Relaxed structures from a DFT study of these cases:
- a 2-atom Al cluster on bare β-Si3N4(0001)
- a single Al adatom on bare β-Si3N4(0001)
- a 3-atom Al cluster on bare β-Si3N4(0001)
- a 4-atom Al cluster on bare β-Si3N4(0001)
- a 5-atom Al cluster on bare β-Si3N4(0001)
- a 6-atom Al cluster on bare β-Si3N4(0001)

They can include metastable forms and reference structures, such as a clean host or a free molecule. Learned potentials proposed many of the starting structures, and made any amorphous part.

A slab (AlH18N60Si45, net moment 3 μB), relaxed in r2SCAN+rVV10 with the first 60 atoms held:
124
Lattice="13.1581 0 0 -6.5791 11.3953 0 0 0 25.8" pbc="T T F"
H 10.907 0.976 2
H 6.859 1.36 2
H 1.971 1.461 2
H 4.328 4.775 2
H 0.28 5.159 2
H 8.55 5.26 2
H -2.251 8.573 2
H 6.859 8.957 2
H 1.971 9.058 2
H 4.547 1.866 2.36
H -0.658 2.726 2.36
H 9.269 3.005 2.36
H -2.032 5.664 2.36
H 5.922 6.525 2.36
H 2.69 6.803 2.36
H 4.547 9.463 2.36
H -0.657 10.323 2.36
H -3.889 10.601 2.36
N 8.772 0 3.197
Si 10.487 0.212 3.197
Si 7.731 1.379 3.197
Si 1.52 2.207 3.197
N -0.204 2.392 3.197
N 4.609 2.426 3.197
N 8.752 2.779 3.197
N 2.193 3.798 3.197
Si 3.908 4.011 3.197
Si 1.152 5.177 3.197
Si 8.099 6.006 3.197
N -1.97 6.225 3.197
N 6.376 6.19 3.197
N 2.173 6.577 3.197
N -4.386 7.597 3.197
Si -2.672 7.809 3.197
Si 7.731 8.975 3.197
Si 1.52 9.804 3.197
N -0.204 9.989 3.197
N 4.609 10.023 3.197
N -4.406 10.375 3.197
N 4.386 0 4.649
N 10.985 1.02 4.649
N 1.97 1.372 4.649
N 6.782 1.406 4.649
Si 5.059 1.591 4.649
Si -1.152 2.42 4.649
Si 9.251 3.586 4.649
N -2.193 3.798 4.649
N 4.406 4.818 4.649
N 0.203 5.205 4.649
N 8.549 5.171 4.649
Si -1.52 5.39 4.649
Si 5.427 6.218 4.649
Si 2.672 7.384 4.649
N 4.386 7.597 4.649
N -2.173 8.617 4.649
N 1.97 8.969 4.649
N 6.782 9.003 4.649
Si 5.059 9.188 4.649
Si -1.152 10.017 4.649
Si -3.908 11.183 4.649
N 8.795 0.016 6.1
Si 10.518 0.194 6.08
Si 7.759 1.4 6.065
Si 1.488 2.189 6.08
N -0.238 2.357 6.118
N 4.661 2.413 6.12
N 8.738 2.831 6.12
N 2.195 3.771 6.102
Si 3.912 3.976 6.066
Si 1.165 5.167 6.086
Si 8.066 6.019 6.066
N -1.945 6.232 6.107
N 6.337 6.152 6.12
N 2.154 6.595 6.107
N 8.746 7.609 6.101
Si -2.688 7.803 6.085
Si 7.731 9.013 6.08
Si 1.522 9.822 6.084
N -0.21 9.963 6.107
N 4.657 10.011 6.118
N -4.419 10.422 6.119
N 6.826 1.286 7.535
N 2.053 1.414 7.55
N 4.28 4.842 7.535
N 0.216 5.045 7.506
N 8.631 5.268 7.536
N -2.32 8.686 7.504
N 2.103 9.062 7.503
N 10.906 1.07 7.55
Si 5.107 1.58 7.641
Si 9.236 3.632 7.641
Si -1.473 5.412 7.592
Si 5.393 6.183 7.641
Si 2.628 7.414 7.591
N 6.777 8.911 7.55
Si -1.156 9.964 7.592
Si -1.16 2.449 7.65
N -2.204 3.851 7.668
N 4.346 7.561 7.668
Si 5.038 9.166 7.65
Si -3.879 11.175 7.65
N -2.142 11.379 7.669
Si 10.424 0.019 8.791
Si 7.961 1.493 8.77
Si 1.384 2.357 8.791
Si 3.893 3.754 8.769
Si 7.884 6.148 8.77
Si 7.929 9.019 8.791
N -1.558 6.559 8.916
N 1.676 6.77 8.915
N -0.121 9.462 8.916
N -0.2 2.405 9.03
N 4.724 2.416 9.043
N 8.706 2.881 9.042
Si 1.083 5.138 9.037
N 6.308 6.099 9.043
Al -0.002 7.596 9.01
Si -2.671 7.889 9.035
Si 1.588 9.763 9.034
N 4.594 10.018 9.031
N -4.396 10.366 9.031
N 8.748 0.046 9.227
N 2.246 3.796 9.225
N 8.742 7.553 9.227

A slab (AlH18N60Si45, net moment 3 μB), relaxed in PBEsol with the first 60 atoms held:
124
Lattice="13.1581 0 0 -6.5791 11.3953 0 0 0 25.8" pbc="T T F"
H 10.907 0.976 2
H 6.859 1.36 2
H 1.971 1.461 2
H 4.328 4.775 2
H 0.28 5.159 2
H 8.55 5.26 2
H -2.251 8.573 2
H 6.859 8.957 2
H 1.971 9.058 2
H 4.547 1.866 2.36
H -0.658 2.726 2.36
H 9.269 3.005 2.36
H -2.032 5.664 2.36
H 5.922 6.525 2.36
H 2.69 6.803 2.36
H 4.547 9.463 2.36
H -0.657 10.323 2.36
H -3.889 10.601 2.36
N 8.772 0 3.197
Si 10.487 0.212 3.197
Si 7.731 1.379 3.197
Si 1.52 2.207 3.197
N -0.204 2.392 3.197
N 4.609 2.426 3.197
N 8.752 2.779 3.197
N 2.193 3.798 3.197
Si 3.908 4.011 3.197
Si 1.152 5.177 3.197
Si 8.099 6.006 3.197
N -1.97 6.225 3.197
N 6.376 6.19 3.197
N 2.173 6.577 3.197
N -4.386 7.597 3.197
Si -2.672 7.809 3.197
Si 7.731 8.975 3.197
Si 1.52 9.804 3.197
N -0.204 9.989 3.197
N 4.609 10.023 3.197
N -4.406 10.375 3.197
N 4.386 0 4.649
N 10.985 1.02 4.649
N 1.97 1.372 4.649
N 6.782 1.406 4.649
Si 5.059 1.591 4.649
Si -1.152 2.42 4.649
Si 9.251 3.586 4.649
N -2.193 3.798 4.649
N 4.406 4.818 4.649
N 0.203 5.205 4.649
N 8.549 5.171 4.649
Si -1.52 5.39 4.649
Si 5.427 6.218 4.649
Si 2.672 7.384 4.649
N 4.386 7.597 4.649
N -2.173 8.617 4.649
N 1.97 8.969 4.649
N 6.782 9.003 4.649
Si 5.059 9.188 4.649
Si -1.152 10.017 4.649
Si -3.908 11.183 4.649
N 8.799 0.015 6.119
Si 10.522 0.199 6.09
Si 7.756 1.396 6.073
Si 1.49 2.183 6.09
N -0.237 2.355 6.125
N 4.66 2.415 6.126
N 8.736 2.829 6.125
N 2.192 3.768 6.119
Si 3.91 3.98 6.073
Si 1.159 5.164 6.094
Si 8.071 6.019 6.073
N -1.947 6.235 6.11
N 6.34 6.152 6.126
N 2.153 6.592 6.11
N 8.746 7.613 6.119
Si -2.687 7.809 6.094
Si 7.724 9.013 6.09
Si 1.527 9.817 6.094
N -0.206 9.964 6.11
N 4.658 10.012 6.125
N -4.421 10.423 6.125
N 6.817 1.278 7.542
N 4.277 4.853 7.542
N 0.206 5.046 7.516
N 8.643 5.265 7.542
N -2.313 8.694 7.516
N 2.106 9.051 7.516
N 10.913 1.079 7.564
N 2.057 1.404 7.565
Si -1.488 5.419 7.603
Si 2.63 7.397 7.603
N 6.766 8.912 7.564
Si -1.142 9.975 7.603
Si 5.099 1.589 7.65
Si -1.149 2.461 7.662
Si 9.233 3.622 7.65
N -2.208 3.851 7.681
Si 5.405 6.185 7.65
N 4.348 7.558 7.681
Si 5.022 9.17 7.662
Si -3.873 11.16 7.662
N -2.141 11.382 7.681
Si 10.407 0.025 8.802
Si 7.954 1.494 8.781
Si 1.397 2.369 8.803
Si 3.896 3.759 8.781
Si 7.887 6.142 8.781
Si 7.932 9.001 8.802
N -1.561 6.559 8.938
N 1.679 6.764 8.938
N -0.119 9.467 8.938
Al 0 7.597 8.98
N -0.194 2.442 9.057
N 4.728 2.414 9.071
N 8.704 2.888 9.07
Si 1.06 5.13 9.064
N 6.305 6.094 9.07
Si -2.667 7.912 9.064
Si 1.606 9.748 9.064
N 4.561 10.007 9.057
N -4.368 10.342 9.057
N 8.736 0.048 9.264
N 2.252 3.805 9.264
N 8.748 7.542 9.264

A slab (AlH18N60Si45, net moment 3 μB), relaxed in rev-vdW-DF2 with the first 60 atoms held:
124
Lattice="13.1581 0 0 -6.5791 11.3953 0 0 0 25.8" pbc="T T F"
H 10.907 0.976 2
H 6.859 1.36 2
H 1.971 1.461 2
H 4.328 4.775 2
H 0.28 5.159 2
H 8.55 5.26 2
H -2.251 8.573 2
H 6.859 8.957 2
H 1.971 9.058 2
H 4.547 1.866 2.36
H -0.658 2.726 2.36
H 9.269 3.005 2.36
H -2.032 5.664 2.36
H 5.922 6.525 2.36
H 2.69 6.803 2.36
H 4.547 9.463 2.36
H -0.657 10.323 2.36
H -3.889 10.601 2.36
N 8.772 0 3.197
Si 10.487 0.212 3.197
Si 7.731 1.379 3.197
Si 1.52 2.207 3.197
N -0.204 2.392 3.197
N 4.609 2.426 3.197
N 8.752 2.779 3.197
N 2.193 3.798 3.197
Si 3.908 4.011 3.197
Si 1.152 5.177 3.197
Si 8.099 6.006 3.197
N -1.97 6.225 3.197
N 6.376 6.19 3.197
N 2.173 6.577 3.197
N -4.386 7.597 3.197
Si -2.672 7.809 3.197
Si 7.731 8.975 3.197
Si 1.52 9.804 3.197
N -0.204 9.989 3.197
N 4.609 10.023 3.197
N -4.406 10.375 3.197
N 4.386 0 4.649
N 10.985 1.02 4.649
N 1.97 1.372 4.649
N 6.782 1.406 4.649
Si 5.059 1.591 4.649
Si -1.152 2.42 4.649
Si 9.251 3.586 4.649
N -2.193 3.798 4.649
N 4.406 4.818 4.649
N 0.203 5.205 4.649
N 8.549 5.171 4.649
Si -1.52 5.39 4.649
Si 5.427 6.218 4.649
Si 2.672 7.384 4.649
N 4.386 7.597 4.649
N -2.173 8.617 4.649
N 1.97 8.969 4.649
N 6.782 9.003 4.649
Si 5.059 9.188 4.649
Si -1.152 10.017 4.649
Si -3.908 11.183 4.649
N 8.797 0.014 6.117
Si 10.522 0.198 6.095
Si 7.756 1.398 6.078
Si 1.489 2.183 6.095
N -0.239 2.356 6.131
N 4.663 2.413 6.132
N 8.737 2.832 6.132
N 2.193 3.769 6.116
Si 3.911 3.979 6.079
Si 1.158 5.166 6.101
Si 8.069 6.019 6.079
N -1.942 6.234 6.118
N 6.337 6.15 6.132
N 2.152 6.597 6.118
N 8.747 7.612 6.116
Si -2.684 7.81 6.101
Si 7.725 9.013 6.095
Si 1.526 9.815 6.102
N -0.21 9.96 6.118
N 4.658 10.011 6.131
N -4.42 10.424 6.131
N 0.212 5.039 7.531
N -2.321 8.691 7.533
N 2.108 9.059 7.533
N 10.912 1.075 7.573
N 6.825 1.281 7.555
N 2.053 1.408 7.573
N 4.276 4.844 7.556
N 8.636 5.271 7.555
Si -1.483 5.418 7.615
Si 2.628 7.403 7.616
N 6.771 8.912 7.573
Si -1.145 9.97 7.615
Si 5.106 1.587 7.661
Si -1.152 2.455 7.671
Si 9.23 3.629 7.661
N -2.208 3.85 7.69
Si 5.4 6.18 7.661
N 4.349 7.559 7.69
Si 5.029 9.17 7.671
Si -3.877 11.165 7.671
N -2.142 11.382 7.689
Si 10.429 0.035 8.835
Si 7.945 1.503 8.815
Si 1.395 2.345 8.836
Si 3.908 3.763 8.815
Si 7.884 6.129 8.815
Si 7.913 9.014 8.836
N -1.561 6.559 8.956
N 1.679 6.762 8.956
Al 0 7.597 9.031
N -0.118 9.468 8.956
N -0.2 2.425 9.073
N 4.738 2.41 9.087
N 8.7 2.899 9.087
Si 1.066 5.124 9.085
N 6.298 6.085 9.088
Si -2.674 7.91 9.089
Si 1.609 9.755 9.091
N 4.581 10.011 9.073
N -4.38 10.356 9.073
N 8.747 0.057 9.277
N 2.255 3.791 9.277
N 8.735 7.547 9.277

A slab (Al2H18N60Si45), relaxed in r2SCAN+rVV10 with the first 60 atoms held:
125
Lattice="13.1581 0 0 -6.5791 11.3953 0 0 0 25.8" pbc="T T F"
H 10.907 0.976 2
H 6.859 1.36 2
H 1.971 1.461 2
H 4.328 4.775 2
H 0.28 5.159 2
H 8.55 5.26 2
H -2.251 8.573 2
H 6.859 8.957 2
H 1.971 9.058 2
H 4.547 1.866 2.36
H -0.658 2.726 2.36
H 9.269 3.005 2.36
H -2.032 5.664 2.36
H 5.922 6.525 2.36
H 2.69 6.803 2.36
H 4.547 9.463 2.36
H -0.657 10.323 2.36
H -3.889 10.601 2.36
N 8.772 0 3.197
Si 10.487 0.212 3.197
Si 7.731 1.379 3.197
Si 1.52 2.207 3.197
N -0.204 2.392 3.197
N 4.609 2.426 3.197
N 8.752 2.779 3.197
N 2.193 3.798 3.197
Si 3.908 4.011 3.197
Si 1.152 5.177 3.197
Si 8.099 6.006 3.197
N -1.97 6.225 3.197
N 6.376 6.19 3.197
N 2.173 6.577 3.197
N -4.386 7.597 3.197
Si -2.672 7.809 3.197
Si 7.731 8.975 3.197
Si 1.52 9.804 3.197
N -0.204 9.989 3.197
N 4.609 10.023 3.197
N -4.406 10.375 3.197
N 4.386 0 4.649
N 10.985 1.02 4.649
N 1.97 1.372 4.649
N 6.782 1.406 4.649
Si 5.059 1.591 4.649
Si -1.152 2.42 4.649
Si 9.251 3.586 4.649
N -2.193 3.798 4.649
N 4.406 4.818 4.649
N 0.203 5.205 4.649
N 8.549 5.171 4.649
Si -1.52 5.39 4.649
Si 5.427 6.218 4.649
Si 2.672 7.384 4.649
N 4.386 7.597 4.649
N -2.173 8.617 4.649
N 1.97 8.969 4.649
N 6.782 9.003 4.649
Si 5.059 9.188 4.649
Si -1.152 10.017 4.649
Si -3.908 11.183 4.649
Si 10.494 0.184 6.07
Si 7.748 1.394 6.091
Si 1.487 2.211 6.07
N -0.235 2.351 6.121
N 4.629 2.419 6.118
N 8.748 2.804 6.117
N 2.186 3.803 6.119
Si 3.909 3.994 6.062
Si 1.16 5.208 6.072
Si 8.076 6 6.107
N -1.92 6.212 6.117
N 6.351 6.161 6.1
N 2.16 6.613 6.112
N -4.378 7.596 6.107
Si -2.657 7.78 6.074
Si 7.75 8.989 6.07
Si 1.484 9.799 6.074
N -0.24 9.955 6.118
N 4.658 10.019 6.112
N -4.425 10.423 6.114
N 2.191 11.382 6.112
N 10.876 1.036 7.55
N 6.807 1.328 7.521
N 2.055 1.463 7.549
N 4.335 4.836 7.522
N 0.227 5.117 7.546
N -2.262 8.626 7.548
N 6.821 8.91 7.536
N 2.008 9.013 7.541
Si 5.101 1.542 7.568
Si -1.187 2.394 7.639
Si 9.231 3.621 7.608
N 10.953 3.786 7.627
N 8.601 5.236 7.555
Si -1.515 5.377 7.645
Si 5.443 6.234 7.622
Si 2.686 7.405 7.625
N 4.389 7.601 7.571
Si 5.097 9.175 7.63
Si -1.173 9.986 7.643
Si -3.929 11.2 7.639
N -2.204 11.392 7.627
Si 1.323 2.349 8.786
Si 3.858 3.88 8.802
Si 1.357 5.265 8.792
Si -2.73 7.567 8.797
Si -5.192 9.045 8.781
Si 1.344 9.938 8.794
Si 3.848 11.335 8.765
N -0.252 2.375 9.045
N 4.69 2.466 9.04
N 8.611 2.831 9.039
N 6.34 6.137 9.008
N -1.909 6.211 9.045
N 2.226 6.586 9.032
N -0.24 9.962 9.041
N 4.676 9.993 9.033
N -4.453 10.448 9.038
Si 7.68 1.359 9.055
Si 7.986 6.007 9.052
N 2.205 11.357 9.24
N 2.195 3.792 9.266
N -4.38 7.618 9.264
Al 8.022 4.021 10.346
Al 5.997 2.403 10.374

A slab (Al2H18N60Si45), relaxed in r2SCAN+rVV10 with the first 60 atoms held:
125
Lattice="13.1581 0 0 -6.5791 11.3953 0 0 0 25.8" pbc="T T F"
H 10.907 0.976 2
H 6.859 1.36 2
H 1.971 1.461 2
H 4.328 4.775 2
H 0.28 5.159 2
H 8.55 5.26 2
H -2.251 8.573 2
H 6.859 8.957 2
H 1.971 9.058 2
H 4.547 1.866 2.36
H -0.658 2.726 2.36
H 9.269 3.005 2.36
H -2.032 5.664 2.36
H 5.922 6.525 2.36
H 2.69 6.803 2.36
H 4.547 9.463 2.36
H -0.657 10.323 2.36
H -3.889 10.601 2.36
N 8.772 0 3.197
Si 10.487 0.212 3.197
Si 7.731 1.379 3.197
Si 1.52 2.207 3.197
N -0.204 2.392 3.197
N 4.609 2.426 3.197
N 8.752 2.779 3.197
N 2.193 3.798 3.197
Si 3.908 4.011 3.197
Si 1.152 5.177 3.197
Si 8.099 6.006 3.197
N -1.97 6.225 3.197
N 6.376 6.19 3.197
N 2.173 6.577 3.197
N -4.386 7.597 3.197
Si -2.672 7.809 3.197
Si 7.731 8.975 3.197
Si 1.52 9.804 3.197
N -0.204 9.989 3.197
N 4.609 10.023 3.197
N -4.406 10.375 3.197
N 4.386 0 4.649
N 10.985 1.02 4.649
N 1.97 1.372 4.649
N 6.782 1.406 4.649
Si 5.059 1.591 4.649
Si -1.152 2.42 4.649
Si 9.251 3.586 4.649
N -2.193 3.798 4.649
N 4.406 4.818 4.649
N 0.203 5.205 4.649
N 8.549 5.171 4.649
Si -1.52 5.39 4.649
Si 5.427 6.218 4.649
Si 2.672 7.384 4.649
N 4.386 7.597 4.649
N -2.173 8.617 4.649
N 1.97 8.969 4.649
N 6.782 9.003 4.649
Si 5.059 9.188 4.649
Si -1.152 10.017 4.649
Si -3.908 11.183 4.649
N 8.757 -0.001 6.131
Si 10.473 0.207 6.063
Si 7.726 1.415 6.085
Si 1.501 2.201 6.082
N -0.235 2.364 6.115
N 4.651 2.41 6.113
N 8.746 2.819 6.122
N 2.188 3.805 6.123
Si 3.931 3.974 6.108
Si 1.165 5.192 6.075
Si 8.093 6.015 6.071
N -1.927 6.213 6.116
N 6.371 6.19 6.078
N 2.159 6.623 6.117
N -4.38 7.594 6.123
Si -2.654 7.791 6.079
Si 7.758 9.016 6.105
Si 1.469 9.806 6.069
N -0.241 9.952 6.122
N 4.599 10.021 6.088
N -4.405 10.415 6.109
N 6.801 1.316 7.548
N 2.034 1.427 7.532
N 4.368 4.827 7.529
Si 5.415 6.175 7.518
N -2.267 8.638 7.543
N 6.799 8.978 7.527
Si 5.117 9.193 7.512
N 4.372 0.014 7.619
N 10.928 0.985 7.559
Si -1.155 2.407 7.647
N -2.187 3.804 7.604
N 0.26 5.208 7.576
N 8.521 5.224 7.574
Si 2.665 7.415 7.593
N 4.39 7.607 7.633
N 2 9.022 7.562
Si -1.209 10.021 7.644
Si 5.04 1.615 7.679
Si 9.249 3.617 7.652
Si -1.5 5.401 7.656
Si -3.929 11.172 7.672
Si 7.913 1.474 8.806
Si 1.368 2.338 8.789
Si 1.429 5.169 8.796
Si 7.897 6.228 8.801
Si -2.781 7.598 8.783
Si 1.291 9.96 8.793
Si 3.84 11.36 8.792
N -0.224 2.344 9.033
N 8.795 2.788 9.046
N -1.968 6.233 9.028
N 6.271 6.296 8.999
N 2.343 6.536 9.048
N 4.617 9.935 9.025
N -4.476 10.423 9.042
N 4.728 2.482 9.053
Si 4.079 3.989 9.127
Si 7.665 9.139 9.121
N -0.278 9.973 9.056
N 2.208 3.754 9.263
N 8.736 7.62 9.271
N 2.183 11.38 9.269
Al 4.114 6.313 10.046
Al 5.456 8.549 10.174

A slab (Al2H18N60Si45), relaxed in PBEsol with the first 60 atoms held:
125
Lattice="13.1581 0 0 -6.5791 11.3953 0 0 0 25.8" pbc="T T F"
H 10.907 0.976 2
H 6.859 1.36 2
H 1.971 1.461 2
H 4.328 4.775 2
H 0.28 5.159 2
H 8.55 5.26 2
H -2.251 8.573 2
H 6.859 8.957 2
H 1.971 9.058 2
H 4.547 1.866 2.36
H -0.658 2.726 2.36
H 9.269 3.005 2.36
H -2.032 5.664 2.36
H 5.922 6.525 2.36
H 2.69 6.803 2.36
H 4.547 9.463 2.36
H -0.657 10.323 2.36
H -3.889 10.601 2.36
N 8.772 0 3.197
Si 10.487 0.212 3.197
Si 7.731 1.379 3.197
Si 1.52 2.207 3.197
N -0.204 2.392 3.197
N 4.609 2.426 3.197
N 8.752 2.779 3.197
N 2.193 3.798 3.197
Si 3.908 4.011 3.197
Si 1.152 5.177 3.197
Si 8.099 6.006 3.197
N -1.97 6.225 3.197
N 6.376 6.19 3.197
N 2.173 6.577 3.197
N -4.386 7.597 3.197
Si -2.672 7.809 3.197
Si 7.731 8.975 3.197
Si 1.52 9.804 3.197
N -0.204 9.989 3.197
N 4.609 10.023 3.197
N -4.406 10.375 3.197
N 4.386 0 4.649
N 10.985 1.02 4.649
N 1.97 1.372 4.649
N 6.782 1.406 4.649
Si 5.059 1.591 4.649
Si -1.152 2.42 4.649
Si 9.251 3.586 4.649
N -2.193 3.798 4.649
N 4.406 4.818 4.649
N 0.203 5.205 4.649
N 8.549 5.171 4.649
Si -1.52 5.39 4.649
Si 5.427 6.218 4.649
Si 2.672 7.384 4.649
N 4.386 7.597 4.649
N -2.173 8.617 4.649
N 1.97 8.969 4.649
N 6.782 9.003 4.649
Si 5.059 9.188 4.649
Si -1.152 10.017 4.649
Si -3.908 11.183 4.649
Si 10.495 0.19 6.079
Si 7.742 1.392 6.099
Si 1.492 2.209 6.078
N -0.234 2.351 6.126
N 4.628 2.42 6.12
N 8.745 2.806 6.124
N 2.184 3.804 6.134
Si 3.909 3.998 6.074
Si 1.156 5.207 6.082
Si 8.081 5.997 6.113
N -1.918 6.213 6.124
N 6.355 6.163 6.105
N 2.159 6.614 6.118
N -4.375 7.596 6.12
Si -2.655 7.784 6.083
Si 7.747 8.986 6.077
Si 1.488 9.796 6.082
N -0.239 9.952 6.124
N 4.659 10.022 6.118
N -4.428 10.421 6.119
N 2.191 11.382 6.126
N 6.799 1.321 7.534
N 4.34 4.846 7.53
N 6.814 8.901 7.545
N 10.877 1.046 7.56
N 2.066 1.458 7.554
Si 5.086 1.546 7.576
Si -1.173 2.4 7.65
Si 9.231 3.612 7.623
N 10.953 3.785 7.641
N 0.221 5.115 7.559
N 8.611 5.238 7.568
Si 5.45 6.237 7.629
Si 2.686 7.395 7.636
N 4.39 7.603 7.58
N -2.261 8.632 7.561
N 2.014 9.01 7.554
Si 5.089 9.182 7.64
Si -3.932 11.19 7.649
N -2.207 11.387 7.634
Si -1.523 5.381 7.658
Si -1.164 9.993 7.654
Si 1.338 2.357 8.794
Si 1.363 5.256 8.805
Si -2.736 7.565 8.808
Si -5.193 9.042 8.791
Si 1.349 9.945 8.807
Si 3.845 11.338 8.775
Si 3.885 3.917 8.853
N 4.674 2.457 9.046
N 6.336 6.13 9.034
Si 7.663 1.357 9.074
N -0.245 2.383 9.068
N 8.601 2.829 9.058
Si 7.991 6.007 9.061
N -1.914 6.203 9.076
N 2.241 6.581 9.058
N -0.242 9.981 9.069
N 4.674 9.989 9.059
N -4.45 10.45 9.065
N 2.206 3.793 9.302
N -4.385 7.615 9.298
N 2.205 11.365 9.278
Al 5.973 2.424 10.387
Al 8.015 4.024 10.367

A slab (Al2H18N60Si45), relaxed in rev-vdW-DF2 with the first 60 atoms held:
125
Lattice="13.1581 0 0 -6.5791 11.3953 0 0 0 25.8" pbc="T T F"
H 10.907 0.976 2
H 6.859 1.36 2
H 1.971 1.461 2
H 4.328 4.775 2
H 0.28 5.159 2
H 8.55 5.26 2
H -2.251 8.573 2
H 6.859 8.957 2
H 1.971 9.058 2
H 4.547 1.866 2.36
H -0.658 2.726 2.36
H 9.269 3.005 2.36
H -2.032 5.664 2.36
H 5.922 6.525 2.36
H 2.69 6.803 2.36
H 4.547 9.463 2.36
H -0.657 10.323 2.36
H -3.889 10.601 2.36
N 8.772 0 3.197
Si 10.487 0.212 3.197
Si 7.731 1.379 3.197
Si 1.52 2.207 3.197
N -0.204 2.392 3.197
N 4.609 2.426 3.197
N 8.752 2.779 3.197
N 2.193 3.798 3.197
Si 3.908 4.011 3.197
Si 1.152 5.177 3.197
Si 8.099 6.006 3.197
N -1.97 6.225 3.197
N 6.376 6.19 3.197
N 2.173 6.577 3.197
N -4.386 7.597 3.197
Si -2.672 7.809 3.197
Si 7.731 8.975 3.197
Si 1.52 9.804 3.197
N -0.204 9.989 3.197
N 4.609 10.023 3.197
N -4.406 10.375 3.197
N 4.386 0 4.649
N 10.985 1.02 4.649
N 1.97 1.372 4.649
N 6.782 1.406 4.649
Si 5.059 1.591 4.649
Si -1.152 2.42 4.649
Si 9.251 3.586 4.649
N -2.193 3.798 4.649
N 4.406 4.818 4.649
N 0.203 5.205 4.649
N 8.549 5.171 4.649
Si -1.52 5.39 4.649
Si 5.427 6.218 4.649
Si 2.672 7.384 4.649
N 4.386 7.597 4.649
N -2.173 8.617 4.649
N 1.97 8.969 4.649
N 6.782 9.003 4.649
Si 5.059 9.188 4.649
Si -1.152 10.017 4.649
Si -3.908 11.183 4.649
Si 10.496 0.188 6.085
Si 7.742 1.392 6.105
Si 1.49 2.208 6.085
N -0.236 2.35 6.133
N 4.633 2.42 6.128
N 8.745 2.807 6.13
N 2.185 3.803 6.131
Si 3.91 3.998 6.078
Si 1.156 5.207 6.087
Si 8.08 5.995 6.12
N -1.918 6.212 6.13
N 6.352 6.16 6.112
N 2.159 6.614 6.123
N -4.376 7.595 6.122
Si -2.654 7.784 6.089
Si 7.748 8.988 6.083
Si 1.486 9.795 6.088
N -0.241 9.953 6.13
N 4.661 10.02 6.124
N -4.425 10.424 6.126
N 2.191 11.381 6.127
N 6.808 1.325 7.548
N 4.335 4.84 7.541
N 10.878 1.037 7.573
N 2.058 1.462 7.569
Si 5.097 1.554 7.593
Si 9.227 3.613 7.634
N 10.952 3.785 7.648
N 0.226 5.118 7.569
N 8.6 5.236 7.583
Si 5.447 6.232 7.642
Si 2.684 7.397 7.644
N 4.389 7.602 7.587
N -2.262 8.628 7.572
N 6.821 8.905 7.557
N 2.009 9.009 7.564
N -2.204 11.393 7.649
Si -1.179 2.395 7.66
Si -1.518 5.382 7.667
Si 5.096 9.18 7.651
Si -1.167 9.99 7.666
Si -3.932 11.196 7.662
Si 1.333 2.339 8.831
Si 1.345 5.263 8.839
Si -2.725 7.575 8.841
Si -5.205 9.046 8.826
Si 1.351 9.925 8.84
Si 3.859 11.341 8.81
Si 3.879 3.915 8.868
Si 7.669 1.354 9.096
N -0.254 2.383 9.087
N 4.694 2.471 9.077
N 8.613 2.827 9.08
Si 7.985 5.998 9.089
N 6.33 6.139 9.051
N -1.912 6.202 9.091
N 2.241 6.582 9.073
N -0.244 9.974 9.085
N 4.68 9.982 9.077
N -4.446 10.451 9.082
N 2.198 3.792 9.315
N -4.384 7.614 9.313
N 2.209 11.355 9.291
Al 5.99 2.401 10.438
Al 8.05 4.014 10.416
